Relaxed structures: C2/m Al2O3(100) on F-43m GaP(110)

4 cells of Al2O3(100) on 3 of GaP(110), with [001] along [001]; the film is strained by −0.7% and −3.1% in the plane and +2.2% along its normal. The learned potential PET-MAD placed the film on the substrate, for up to three pairs of terminations. DFT then relaxed up to 6 Å on each side of the interface, with the rest of the substrate held and the rest of the film rigid, and the same atoms of each slab alone.

The interface (64 Al, 30 Ga, 96 O and 30 P atoms), relaxed in r2SCAN+rVV10:
220
Lattice="0 5.4344 0 -11.5282 0 0 0 0 56" pbc="T T F"
P -7.692 1.202 7.047
P -3.849 1.202 7.047
P -0.006 1.202 7.047
Ga -9.613 2.338 7.647
Ga -5.77 2.338 7.647
Ga -1.927 2.338 7.647
Ga -7.686 0.001 9.096
Ga -3.843 0.001 9.096
Ga -0.001 0.001 9.096
P -9.609 4.078 9.182
P -5.766 4.078 9.182
P -1.923 4.078 9.182
P -7.686 1.336 11.073
P -3.843 1.336 11.073
P -0.001 1.336 11.073
Ga -9.606 2.704 11.111
Ga -5.763 2.704 11.111
Ga -1.92 2.704 11.111
Ga -7.685 0 13.009
Ga -3.843 0 13.009
Ga 0 0 13.009
P -9.607 4.076 13.009
P -5.764 4.076 13.009
P -1.921 4.076 13.009
P -7.685 1.359 14.931
P -3.843 1.359 14.931
P 0 1.359 14.931
Ga -9.607 2.717 14.931
Ga -5.764 2.717 14.931
Ga -1.921 2.717 14.931
Ga -7.685 0 16.852
Ga -3.843 0 16.852
Ga 0 0 16.852
P -9.607 4.076 16.852
P -5.764 4.076 16.852
P -1.921 4.076 16.852
P -7.685 1.359 18.773
P -3.843 1.359 18.773
P 0 1.359 18.773
Ga -9.607 2.717 18.773
Ga -5.764 2.717 18.773
Ga -1.921 2.717 18.773
P -9.607 4.061 20.708
P -5.765 4.065 20.698
P -1.922 4.061 20.709
Ga -7.688 5.428 20.683
Ga -3.841 5.428 20.683
Ga -0.001 5.424 20.679
P -7.692 1.376 22.613
P -3.838 1.377 22.612
P -0.002 1.379 22.6
Ga -9.616 2.735 22.679
Ga -5.764 2.732 22.659
Ga -1.915 2.735 22.681
Ga -7.694 5.098 24.178
Ga -3.836 5.101 24.178
Ga -0.002 5.123 24.175
P -9.631 3.946 24.707
P -5.763 3.933 24.679
P -1.902 3.948 24.709
O -0.043 2.336 27.443
O -8.663 2.333 27.491
O -5.812 2.33 27.535
O -2.956 2.333 27.484
O -8.655 4.762 27.521
O -2.965 4.763 27.513
O -0.042 4.77 27.459
Al -10.118 3.539 27.648
Al -1.5 3.539 27.64
O -5.812 4.755 27.574
Al -7.239 3.534 27.76
Al -4.382 3.534 27.753
Al -8.684 0.839 28.423
Al -2.935 0.839 28.418
Al -0.045 0.842 28.384
Al -5.81 0.836 28.456
O -10.14 0.858 29.416
O -1.48 0.859 29.413
O -7.257 0.86 29.457
O -4.361 0.86 29.455
O -10.131 3.526 29.508
O -1.488 3.526 29.502
O -7.251 3.522 29.579
O -4.369 3.522 29.574
Al -8.71 3.554 30.525
Al -2.91 3.554 30.52
Al -0.047 3.553 30.488
Al -5.808 3.555 30.555
Al -10.139 0.766 31.324
Al -7.256 0.764 31.342
Al -4.362 0.764 31.341
Al -1.481 0.766 31.323
O -0.046 5.045 31.364
O -8.703 5.051 31.384
O -5.809 5.056 31.399
O -2.916 5.05 31.381
O -8.703 2.091 31.512
O -5.809 2.087 31.524
O -2.917 2.091 31.51
O -0.046 2.095 31.497
O -10.133 0.947 33.291
O -7.251 0.947 33.291
O -4.369 0.947 33.291
O -1.487 0.947 33.291
O -10.133 3.428 33.43
O -7.251 3.428 33.43
O -4.369 3.428 33.43
O -1.486 3.428 33.43
Al -8.692 2.277 33.455
Al -5.81 2.277 33.455
Al -2.928 2.277 33.455
Al -0.046 2.277 33.455
Al -10.133 4.921 34.303
Al -7.251 4.921 34.303
Al -4.369 4.921 34.303
Al -1.487 4.921 34.303
O -8.693 2.144 35.331
O -5.811 2.144 35.331
O -2.929 2.144 35.331
O -0.046 2.144 35.331
O -8.692 4.955 35.297
O -5.81 4.955 35.297
O -2.928 4.955 35.297
O -0.046 4.955 35.297
Al -10.133 2.177 36.325
Al -7.252 2.177 36.325
Al -4.37 2.177 36.325
Al -1.487 2.177 36.325
O -10.133 3.669 37.199
O -7.251 3.669 37.199
O -4.369 3.669 37.199
O -1.487 3.669 37.199
Al -8.692 4.822 37.175
Al -5.81 4.822 37.175
Al -2.928 4.822 37.175
Al -0.046 4.822 37.175
O -10.133 0.72 37.342
O -7.251 0.72 37.342
O -4.369 0.72 37.342
O -1.487 0.72 37.342
O -8.692 5 39.117
O -5.81 5 39.117
O -2.928 5 39.117
O -0.046 5 39.117
Al -10.133 0.896 39.282
Al -7.251 0.896 39.282
Al -4.369 0.896 39.282
Al -1.487 0.896 39.282
O -8.692 2.047 39.257
O -5.81 2.047 39.257
O -2.928 2.047 39.257
O -0.045 2.047 39.257
Al -8.692 3.541 40.13
Al -5.81 3.541 40.13
Al -2.928 3.541 40.13
Al -0.046 3.541 40.13
O -10.133 3.574 41.124
O -7.251 3.574 41.124
O -4.369 3.574 41.124
O -1.487 3.574 41.124
O -10.134 0.763 41.158
O -7.252 0.763 41.158
O -4.37 0.763 41.158
O -1.488 0.763 41.158
Al -8.693 0.796 42.152
Al -5.811 0.796 42.152
Al -2.928 0.796 42.152
Al -0.046 0.796 42.152
O -8.692 2.288 43.026
O -5.81 2.288 43.026
O -2.928 2.288 43.026
O -0.046 2.288 43.026
Al -10.133 3.441 43.002
Al -7.251 3.441 43.002
Al -4.369 3.441 43.002
Al -1.487 3.441 43.002
O -8.692 4.774 43.169
O -5.81 4.774 43.169
O -2.928 4.774 43.169
O -0.046 4.774 43.169
O -10.134 3.627 44.933
O -7.252 3.627 44.933
O -4.37 3.627 44.933
O -1.488 3.627 44.933
O -10.134 0.662 45.058
O -7.252 0.662 45.058
O -4.37 0.662 45.058
O -1.488 0.662 45.058
Al -8.693 4.951 45.127
Al -5.811 4.951 45.127
Al -2.929 4.951 45.127
Al -0.047 4.951 45.127
Al -10.134 2.161 45.909
Al -7.252 2.161 45.909
Al -4.37 2.161 45.909
Al -1.488 2.161 45.909
O -8.693 2.192 46.887
O -5.811 2.192 46.887
O -2.929 2.192 46.887
O -0.047 2.192 46.887
O -8.694 4.858 47.027
O -5.812 4.858 47.027
O -2.93 4.858 47.027
O -0.048 4.858 47.027
Al -10.135 4.876 48.055
Al -7.253 4.876 48.055
Al -4.37 4.876 48.055
Al -1.488 4.876 48.055
Al -8.694 2.17 48.712
Al -5.812 2.17 48.712
Al -2.93 2.17 48.712
Al -0.048 2.17 48.712
O -10.136 0.967 48.941
O -7.254 0.967 48.941
O -4.372 0.967 48.941
O -1.49 0.967 48.941
O -10.135 3.365 48.966
O -7.253 3.365 48.966
O -4.371 3.365 48.966
O -1.489 3.365 48.966

The strained slab of C2/m Al2O3(100) alone (64 Al and 96 O atoms), relaxed in r2SCAN+rVV10:
160
Lattice="0 5.4344 0 -11.5282 0 0 0 0 34.56" pbc="T T F"
O -8.692 2.356 6.539
O -5.81 2.356 6.539
O -2.928 2.356 6.539
O -0.046 2.356 6.539
O -8.692 4.759 6.563
O -5.81 4.759 6.563
O -2.928 4.759 6.563
O -0.046 4.759 6.563
Al -10.133 3.554 6.788
Al -7.251 3.554 6.788
Al -4.369 3.554 6.788
Al -1.487 3.554 6.788
Al -8.692 0.846 7.449
Al -5.81 0.846 7.449
Al -2.928 0.847 7.449
Al -0.046 0.846 7.449
O -10.133 0.866 8.474
O -7.251 0.866 8.474
O -4.369 0.865 8.474
O -1.487 0.866 8.474
O -10.133 3.532 8.613
O -7.251 3.532 8.613
O -4.369 3.532 8.613
O -1.487 3.531 8.613
Al -8.692 3.563 9.589
Al -5.81 3.563 9.589
Al -2.928 3.563 9.589
Al -0.046 3.563 9.589
Al -10.133 0.774 10.378
Al -7.251 0.774 10.378
Al -4.369 0.774 10.378
Al -1.487 0.774 10.378
O -8.692 5.063 10.436
O -5.81 5.063 10.436
O -2.928 5.063 10.436
O -0.046 5.063 10.436
O -8.692 2.096 10.565
O -5.81 2.096 10.565
O -2.928 2.096 10.565
O -0.046 2.096 10.565
O -10.133 0.951 12.342
O -7.251 0.951 12.342
O -4.369 0.951 12.342
O -1.487 0.951 12.342
Al -8.692 2.281 12.506
Al -5.81 2.281 12.506
Al -2.928 2.281 12.506
Al -0.046 2.281 12.506
O -10.133 3.432 12.481
O -7.251 3.432 12.481
O -4.369 3.432 12.481
O -1.487 3.432 12.481
Al -10.133 4.925 13.355
Al -7.251 4.925 13.355
Al -4.369 4.925 13.355
Al -1.487 4.925 13.355
O -8.692 4.959 14.348
O -5.81 4.959 14.348
O -2.928 4.959 14.348
O -0.046 4.959 14.348
O -8.693 2.148 14.382
O -5.811 2.148 14.382
O -2.929 2.148 14.382
O -0.047 2.148 14.382
Al -10.134 2.181 15.377
Al -7.252 2.181 15.377
Al -4.37 2.181 15.377
Al -1.488 2.181 15.377
Al -8.692 4.826 16.226
Al -5.81 4.826 16.226
Al -2.928 4.826 16.226
Al -0.046 4.826 16.226
O -10.133 3.673 16.251
O -7.251 3.673 16.251
O -4.369 3.673 16.251
O -1.487 3.673 16.251
O -10.133 0.724 16.393
O -7.251 0.724 16.393
O -4.369 0.724 16.393
O -1.487 0.724 16.393
O -8.692 5.005 18.169
O -5.81 5.005 18.169
O -2.928 5.005 18.169
O -0.046 5.005 18.169
Al -10.133 0.9 18.333
Al -7.251 0.9 18.333
Al -4.369 0.9 18.333
Al -1.487 0.9 18.333
O -8.692 2.051 18.308
O -5.81 2.051 18.308
O -2.928 2.051 18.308
O -0.046 2.051 18.308
Al -8.692 3.545 19.182
Al -5.81 3.545 19.182
Al -2.928 3.545 19.182
Al -0.046 3.545 19.182
O -10.134 0.767 20.209
O -7.252 0.767 20.209
O -4.37 0.767 20.209
O -1.488 0.767 20.209
O -10.133 3.578 20.175
O -7.251 3.578 20.175
O -4.369 3.578 20.175
O -1.487 3.578 20.175
Al -8.693 0.8 21.203
Al -5.811 0.8 21.203
Al -2.929 0.8 21.203
Al -0.046 0.8 21.203
O -8.692 2.292 22.077
O -5.81 2.292 22.077
O -2.928 2.292 22.077
O -0.046 2.292 22.077
Al -10.133 3.445 22.053
Al -7.251 3.445 22.053
Al -4.369 3.445 22.053
Al -1.487 3.445 22.053
O -8.692 4.778 22.22
O -5.81 4.778 22.22
O -2.928 4.778 22.22
O -0.046 4.778 22.22
O -10.134 3.631 23.984
O -7.252 3.631 23.984
O -4.37 3.631 23.984
O -1.488 3.631 23.984
O -10.134 0.666 24.109
O -7.252 0.666 24.109
O -4.37 0.666 24.109
O -1.488 0.666 24.109
Al -8.693 4.955 24.178
Al -5.811 4.955 24.178
Al -2.929 4.955 24.178
Al -0.047 4.955 24.178
Al -10.135 2.165 24.96
Al -7.253 2.165 24.96
Al -4.37 2.165 24.96
Al -1.488 2.165 24.96
O -8.694 2.196 25.938
O -5.811 2.196 25.938
O -2.929 2.196 25.938
O -0.047 2.196 25.938
O -8.694 4.862 26.078
O -5.812 4.862 26.078
O -2.93 4.862 26.078
O -0.048 4.862 26.078
Al -10.135 4.88 27.107
Al -7.253 4.88 27.107
Al -4.371 4.88 27.107
Al -1.489 4.88 27.107
Al -8.694 2.174 27.763
Al -5.812 2.174 27.763
Al -2.93 2.174 27.763
Al -0.048 2.174 27.763
O -10.136 0.971 27.993
O -7.254 0.971 27.993
O -4.372 0.971 27.993
O -1.49 0.971 27.993
O -10.135 3.369 28.017
O -7.253 3.369 28.017
O -4.371 3.369 28.017
O -1.489 3.369 28.017
